Relaxed crystal structures

Bi16GeO19(SO3)7 (P1), relaxed in HSE06:
{"group": "P1", "cell": {"a": 11.133, "b": 9.176, "c": 9.578, "alpha": 85.99, "beta": 90.87, "gamma": 105.43}, "sites": [["Bi", "1a", 0.7563, 0.7566, 0.7549], ["Bi", "1a", 0.2497, 0.1351, 0.5858], ["Bi", "1a", 0.3844, 0.8963, 0.3654], ["Bi", "1a", 0.9017, 0.2658, 0.2051], ["Bi", "1a", -0.0076, 0.0181, -0.0533], ["Bi", "1a", 0.5244, 0.3972, 0.8593], ["Bi", "1a", 0.6011, 0.1623, 0.5793], ["Bi", "1a", 0.1564, 0.5327, 0.4822], ["Bi", "1a", 0.2294, 0.2693, 0.2011], ["Bi", "1a", 0.8046, 0.6435, 0.1198], ["Bi", "1a", 0.857, 0.3784, 0.8282], ["Bi", "1a", 0.4134, 0.7614, 0.7427], ["Bi", "1a", 0.4751, 0.5105, 0.4897], ["Bi", "1a", 0.0463, 0.8961, 0.3339], ["Bi", "1a", 0.1279, 0.6277, 0.1092], ["Bi", "1a", 0.6484, 1.0209, 0.9655], ["Ge", "1a", 0.9342, 0.1301, 0.5961], ["S", "1a", 0.5888, 0.3056, 0.2249], ["S", "1a", 0.233, 0.368, 0.8447], ["S", "1a", 0.8624, 0.5105, 0.4694], ["S", "1a", 0.484, 0.6401, 0.1166], ["S", "1a", 0.0964, 0.7638, 0.7426], ["S", "1a", 0.7575, 0.901, 0.4224], ["S", "1a", 0.3479, 0.9998, 1.0425], ["O", "1a", 0.1479, 0.2326, 0.7784], ["O", "1a", 0.2899, 0.3687, 0.4769], ["O", "1a", 0.8876, 1.0007, 0.7374], ["O", "1a", 0.9335, 0.3058, 0.6435], ["O", "1a", 0.2447, 1.0294, 0.3767], ["O", "1a", 0.8092, 0.371, 0.3886], ["O", "1a", 0.9156, 0.4822, 0.0882], ["O", "1a", 0.5247, 0.1901, 0.3453], ["O", "1a", 0.4848, 0.3104, 0.1237], ["O", "1a", 0.8823, 0.1841, -0.0218], ["O", "1a", 0.4565, 0.6029, -0.0378], ["O", "1a", 0.5082, 0.5885, 0.696], ["O", "1a", 0.1715, 0.3671, 0.9886], ["O", "1a", 0.2155, 0.506, 0.7626], ["O", "1a", 0.4908, 0.3083, 0.6247], ["O", "1a", 0.1066, 0.7482, 0.5852], ["O", "1a", 0.1734, 0.7245, 0.3123], ["O", "1a", 0.7705, 0.4955, 0.5889], ["O", "1a", 0.8465, 0.6427, 0.3718], ["O", "1a", 0.0996, 0.4123, 0.2613], ["O", "1a", 0.7964, 0.9189, 0.2723], ["O", "1a", 0.8065, 0.8393, 0.9608], ["O", "1a", 0.3596, 0.583, 0.1923], ["O", "1a", 0.515, 0.8112, 0.1137], ["O", "1a", 0.7088, 0.5391, 0.8957], ["O", "1a", 0.4502, 1.054, 0.9278], ["O", "1a", 0.4301, 0.9787, 0.5772], ["O", "1a", -0.0411, 0.7016, 0.7828], ["O", "1a", 0.124, 0.9336, 0.7524], ["O", "1a", 0.3516, 0.6774, 0.51], ["O", "1a", 1.0632, 1.1206, 0.5016], ["O", "1a", 0.0559, 0.1015, 0.1893], ["O", "1a", 0.6201, 0.8746, 0.4338], ["O", "1a", 0.8083, 1.075, 0.4676], ["O", "1a", 0.9983, 0.7845, 0.1269], ["O", "1a", 0.6719, 0.2267, 0.1505], ["O", "1a", 0.6731, 0.2267, 0.8122], ["O", "1a", 0.2727, 0.8494, -0.0046], ["O", "1a", 0.2657, 0.1067, 1.021], ["O", "1a", 0.605, 0.8894, 0.7815]]}

Bi16O16(CO3)(SO3)7 (P1), relaxed in HSE06:
{"group": "P1", "cell": {"a": 10.744, "b": 9.102, "c": 9.87, "alpha": 85.97, "beta": 90.15, "gamma": 104.11}, "sites": [["Bi", "1a", 0.7563, 0.7566, 0.7549], ["Bi", "1a", 0.2755, 0.1061, 0.6446], ["Bi", "1a", 0.378, 0.8791, 0.3813], ["Bi", "1a", 0.9094, 0.2738, 0.2722], ["Bi", "1a", 0.0052, -0.0007, 0.0183], ["Bi", "1a", 0.53, 0.3906, 0.896], ["Bi", "1a", 0.6281, 0.1369, 0.6537], ["Bi", "1a", 0.1585, 0.5244, 0.5013], ["Bi", "1a", 0.2497, 0.2685, 0.2711], ["Bi", "1a", 0.7833, 0.6435, 0.1128], ["Bi", "1a", 0.8846, 0.3855, 0.8984], ["Bi", "1a", 0.4163, 0.7673, 0.733], ["Bi", "1a", 0.5005, 0.4894, 0.5189], ["Bi", "1a", 0.0308, 0.9081, 0.3949], ["Bi", "1a", 0.1319, 0.6464, 0.1413], ["Bi", "1a", 0.6645, 1.0063, 1.0189], ["C", "1a", 0.9276, 0.1421, 0.5861], ["S", "1a", 0.5959, 0.2666, 0.2462], ["S", "1a", 0.2079, 0.3796, 0.8555], ["S", "1a", 0.8347, 0.5134, 0.5171], ["S", "1a", 0.4626, 0.623, 0.1582], ["S", "1a", 0.0943, 0.7587, 0.7931], ["S", "1a", 0.7238, 0.9069, 0.3764], ["S", "1a", 0.3526, 1.0196, 0.9988], ["O", "1a", 0.1473, 0.2309, 0.796], ["O", "1a", 0.2826, 0.3742, 0.4605], ["O", "1a", 0.8528, 1.1564, 0.6825], ["O", "1a", 0.9761, 0.255, 0.5005], ["O", "1a", 0.2223, 1.0446, 0.4155], ["O", "1a", 0.8576, 0.5136, 0.3649], ["O", "1a", 0.9159, 0.4965, 0.0836], ["O", "1a", 0.4788, 0.2822, 0.3267], ["O", "1a", 0.6092, 0.3766, 0.1181], ["O", "1a", 0.8408, 0.1746, 0.0406], ["O", "1a", 0.5342, 0.6776, 0.0244], ["O", "1a", 0.5519, 0.6138, 0.7046], ["O", "1a", 0.1014, 0.4038, 0.9494], ["O", "1a", 0.2219, 0.5008, 0.738], ["O", "1a", 0.4528, 0.2912, 0.6625], ["O", "1a", 0.1505, 0.8005, 0.6496], ["O", "1a", 0.172, 0.7304, 0.3424], ["O", "1a", 0.6993, 0.4095, 0.5471], ["O", "1a", 0.8149, 0.6691, 0.5368], ["O", "1a", 0.1051, 0.4281, 0.2751], ["O", "1a", 0.7246, 0.8994, 0.2209], ["O", "1a", 0.8085, 0.8615, 0.967], ["O", "1a", 0.3558, 0.4875, 0.1249], ["O", "1a", 0.3885, 0.7425, 0.1835], ["O", "1a", 0.7313, 0.5545, 0.9013], ["O", "1a", 0.3387, 0.9933, 0.8464], ["O", "1a", 0.4205, 0.9751, 0.5939], ["O", "1a", -0.0308, 0.6408, 0.7798], ["O", "1a", 0.0505, 0.9005, 0.8252], ["O", "1a", 0.3548, 0.6773, 0.5228], ["O", "1a", 0.9549, 1.0145, 0.5763], ["O", "1a", 0.0235, 0.1, 0.2522], ["O", "1a", 0.59, 0.8244, 0.4255], ["O", "1a", 0.7367, 1.0717, 0.4044], ["O", "1a", 0.9827, 0.7918, 0.1482], ["O", "1a", 0.5562, 0.1098, 0.195], ["O", "1a", 0.6396, 0.2261, 0.8552], ["O", "1a", 0.2228, 0.9464, 0.0673], ["O", "1a", 0.3639, 0.1874, 1.0067], ["O", "1a", 0.6108, 0.9136, 0.7681]]}

Bi16SiO19(SO3)7 (P1), relaxed in HSE06:
{"group": "P1", "cell": {"a": 11, "b": 9.164, "c": 9.64, "alpha": 86.14, "beta": 90.31, "gamma": 104.88}, "sites": [["Bi", "1a", 0.7563, 0.7566, 0.7549], ["Bi", "1a", 0.249, 0.1194, 0.5755], ["Bi", "1a", 0.3782, 0.8714, 0.3642], ["Bi", "1a", 0.8738, 0.2388, 0.2139], ["Bi", "1a", -0.0271, -0.0133, -0.019], ["Bi", "1a", 0.5152, 0.3802, 0.8392], ["Bi", "1a", 0.6044, 0.1477, 0.5711], ["Bi", "1a", 0.1382, 0.5046, 0.4725], ["Bi", "1a", 0.2127, 0.2503, 0.2052], ["Bi", "1a", 0.7736, 0.6332, 0.1357], ["Bi", "1a", 0.8401, 0.3826, 0.8327], ["Bi", "1a", 0.4051, 0.7524, 0.7407], ["Bi", "1a", 0.4668, 0.5022, 0.4784], ["Bi", "1a", 0.0235, 0.8687, 0.3526], ["Bi", "1a", 0.0976, 0.6054, 0.113], ["Bi", "1a", 0.6314, 1.0093, 0.9658], ["Si", "1a", 0.9754, 0.1467, 0.6689], ["S", "1a", 0.5659, 0.285, 0.2275], ["S", "1a", 0.1969, 0.3399, 0.8434], ["S", "1a", 0.8426, 0.4831, 0.4801], ["S", "1a", 0.4617, 0.6256, 0.1023], ["S", "1a", 0.0899, 0.7491, 0.7349], ["S", "1a", 0.7185, 0.8714, 0.4035], ["S", "1a", 0.3236, 0.9826, 1.0357], ["O", "1a", 0.092, 0.1974, 0.7924], ["O", "1a", 0.2817, 0.3509, 0.4598], ["O", "1a", 0.8875, 0.9968, 0.7466], ["O", "1a", 0.9064, 0.2795, 0.656], ["O", "1a", 0.2231, 1.0082, 0.3855], ["O", "1a", 0.7544, 0.3437, 0.4249], ["O", "1a", 0.8909, 0.4657, 0.1095], ["O", "1a", 0.5082, 0.1682, 0.3497], ["O", "1a", 0.4607, 0.2825, 0.1285], ["O", "1a", 0.8597, 0.1525, 0.0064], ["O", "1a", 0.43, 0.5903, -0.0497], ["O", "1a", 0.4951, 0.5782, 0.6853], ["O", "1a", 0.1472, 0.3497, 0.9881], ["O", "1a", 0.1779, 0.4703, 0.7553], ["O", "1a", 0.4945, 0.3049, 0.6182], ["O", "1a", 0.0611, 0.7108, 0.5842], ["O", "1a", 0.1392, 0.7017, 0.3144], ["O", "1a", 0.7836, 0.4995, 0.6202], ["O", "1a", 0.8217, 0.6145, 0.3865], ["O", "1a", 0.087, 0.3969, 0.2615], ["O", "1a", 0.7612, 0.8647, 0.2542], ["O", "1a", 0.7814, 0.8207, 0.9666], ["O", "1a", 0.3396, 0.5671, 0.1843], ["O", "1a", 0.4916, 0.7965, 0.102], ["O", "1a", 0.6962, 0.5256, 0.8834], ["O", "1a", 0.4243, 1.0317, 0.9171], ["O", "1a", 0.4221, 0.9586, 0.5667], ["O", "1a", -0.0381, 0.7054, 0.8127], ["O", "1a", 0.1297, 0.9196, 0.7283], ["O", "1a", 0.3307, 0.656, 0.4983], ["O", "1a", 1.0534, 1.1301, 0.5327], ["O", "1a", 0.0342, 0.0808, 0.2035], ["O", "1a", 0.5765, 0.8011, 0.4101], ["O", "1a", 0.7356, 1.039, 0.4169], ["O", "1a", 0.9677, 0.7695, 0.1431], ["O", "1a", 0.655, 0.2106, 0.1527], ["O", "1a", 0.6599, 0.2244, 0.8207], ["O", "1a", 0.2424, 0.8334, -0.0053], ["O", "1a", 0.241, 0.0928, 1.0163], ["O", "1a", 0.5954, 0.88, 0.7772]]}

Bi16TiO19(SO3)7 (P1), relaxed in HSE06:
{"group": "P1", "cell": {"a": 10.787, "b": 9.09, "c": 10.062, "alpha": 86.76, "beta": 90.78, "gamma": 102.99}, "sites": [["Bi", "1a", 0.7563, 0.7566, 0.7549], ["Bi", "1a", 0.3199, 0.1319, 0.6044], ["Bi", "1a", 0.4087, 0.8784, 0.3672], ["Bi", "1a", 0.9243, 0.28, 0.2503], ["Bi", "1a", 0.0245, 0.0015, 0.0215], ["Bi", "1a", 0.5349, 0.4062, 0.8672], ["Bi", "1a", 0.6881, 0.1209, 0.6489], ["Bi", "1a", 0.1773, 0.5296, 0.476], ["Bi", "1a", 0.2823, 0.2799, 0.2542], ["Bi", "1a", 0.7904, 0.6432, 0.1119], ["Bi", "1a", 0.8723, 0.3671, 0.8828], ["Bi", "1a", 0.4167, 0.7694, 0.7175], ["Bi", "1a", 0.5209, 0.492, 0.5029], ["Bi", "1a", 0.0673, 0.9288, 0.3764], ["Bi", "1a", 0.1316, 0.6287, 0.13], ["Bi", "1a", 0.6735, 1.01, 1.013], ["Ti", "1a", 0.9933, 0.1206, 0.6588], ["S", "1a", 0.6157, 0.2685, 0.2334], ["S", "1a", 0.2108, 0.3875, 0.8246], ["S", "1a", 0.8381, 0.5569, 0.4659], ["S", "1a", 0.4874, 0.6356, 0.1119], ["S", "1a", 0.0943, 0.7977, 0.7399], ["S", "1a", 0.7476, 0.9024, 0.3656], ["S", "1a", 0.3496, 1.0339, 0.9747], ["O", "1a", 0.1555, 0.2494, 0.7397], ["O", "1a", 0.3077, 0.3665, 0.4532], ["O", "1a", 0.8378, 0.9864, 0.6596], ["O", "1a", 0.9049, 0.2628, 0.6975], ["O", "1a", 0.2622, 1.044, 0.3774], ["O", "1a", 0.9177, 0.4456, 0.432], ["O", "1a", 0.9306, 0.4896, 0.1215], ["O", "1a", 0.5077, 0.2917, 0.3222], ["O", "1a", 0.6177, 0.3725, 0.1099], ["O", "1a", 0.8546, 0.1774, 0.0403], ["O", "1a", 0.4605, 0.5938, -0.0339], ["O", "1a", 0.5267, 0.5897, 0.7025], ["O", "1a", 0.1125, 0.3763, 0.9329], ["O", "1a", 0.2045, 0.5234, 0.7335], ["O", "1a", 0.4902, 0.2942, 0.636], ["O", "1a", 0.1303, 0.802, 0.5936], ["O", "1a", 0.1825, 0.7192, 0.3202], ["O", "1a", 0.7378, 0.4738, 0.5666], ["O", "1a", 0.7576, 0.5731, 0.342], ["O", "1a", 0.1248, 0.4155, 0.2664], ["O", "1a", 0.7514, 0.8941, 0.2121], ["O", "1a", 0.8027, 0.8544, 0.946], ["O", "1a", 0.3728, 0.5447, 0.1907], ["O", "1a", 0.4723, 0.795, 0.1131], ["O", "1a", 0.7243, 0.5373, 0.8964], ["O", "1a", 0.3534, 1.0257, 0.8224], ["O", "1a", 0.4413, 0.972, 0.563], ["O", "1a", -0.0334, 0.691, 0.7618], ["O", "1a", 0.066, 0.9573, 0.7541], ["O", "1a", 0.3675, 0.6786, 0.5063], ["O", "1a", 1.0467, 1.1242, 0.4942], ["O", "1a", 0.0617, 0.1006, 0.2114], ["O", "1a", 0.6137, 0.821, 0.4107], ["O", "1a", 0.7574, 1.0664, 0.3896], ["O", "1a", 0.9913, 0.7887, 0.1298], ["O", "1a", 0.5658, 0.1094, 0.1883], ["O", "1a", 0.6844, 0.2117, 0.8452], ["O", "1a", 0.22, 0.9334, 0.0215], ["O", "1a", 0.3373, 0.1911, 1.0013], ["O", "1a", 0.6056, 0.902, 0.7635]]}
